Relaxed point defects in VTa2C3 (P-3m1)

Each is one defect in a periodic cell, named by the atoms that it adds and removes. Nearby atoms may have rearranged, and its site needn't be the most stable one. Unless it was free, the lattice is the bulk crystal's, which may come from another functional.

One interstitial H atom (C24HTa16V8, net moment 0.2 μB), relaxed in r2SCAN with the lattice free:
49
Lattice="-6.2233 -5.4019 0.0087 -6.2233 5.4019 -0.0087 0 -16.1935 -7.4973" pbc="T T T"
V -7.93 -19.051 -7.486
V -4.51 -19.051 -7.486
V -7.817 -13.565 -7.483
V -4.623 -13.565 -7.483
H -6.22 -18.003 -7.38
C -6.22 -18.035 -6.269
C -7.769 -15.318 -6.301
C -4.672 -15.318 -6.301
C -9.33 -12.627 -6.32
C -6.22 -12.622 -6.322
C -3.111 -12.627 -6.32
C -7.786 -9.927 -6.309
C -4.655 -9.927 -6.309
Ta -6.22 -14.413 -5.059
Ta -7.782 -11.715 -5.089
Ta -4.658 -11.715 -5.089
Ta -9.341 -9.034 -5.055
Ta -3.1 -9.034 -5.055
Ta -10.864 -11.705 -5.038
Ta -1.576 -11.705 -5.038
Ta -6.22 -9.035 -5.039
C -7.772 -8.111 -3.753
C -4.668 -8.111 -3.753
C -6.22 -10.838 -3.736
C -10.889 -8.11 -3.742
C -1.551 -8.11 -3.742
C -9.342 -5.425 -3.74
C -6.22 -5.419 -3.744
C -3.098 -5.425 -3.74
Ta -9.324 -7.213 -2.418
Ta -6.22 -7.242 -2.388
Ta -3.116 -7.213 -2.418
Ta -10.86 -4.504 -2.444
Ta -7.773 -4.523 -2.432
Ta -4.668 -4.523 -2.432
Ta -1.581 -4.504 -2.444
Ta -6.22 -1.816 -2.41
C -7.779 -6.314 -1.161
C -4.662 -6.314 -1.161
C -9.346 -3.629 -1.19
C -6.22 -3.615 -1.166
C -3.094 -3.629 -1.19
C -7.776 -0.908 -1.168
C -4.664 -0.908 -1.168
C -6.22 1.808 -1.188
V -6.22 -5.361 -0.005
V -9.313 0.029 -0.005
V -3.128 0.029 -0.005
V -6.22 0.18 -0.028
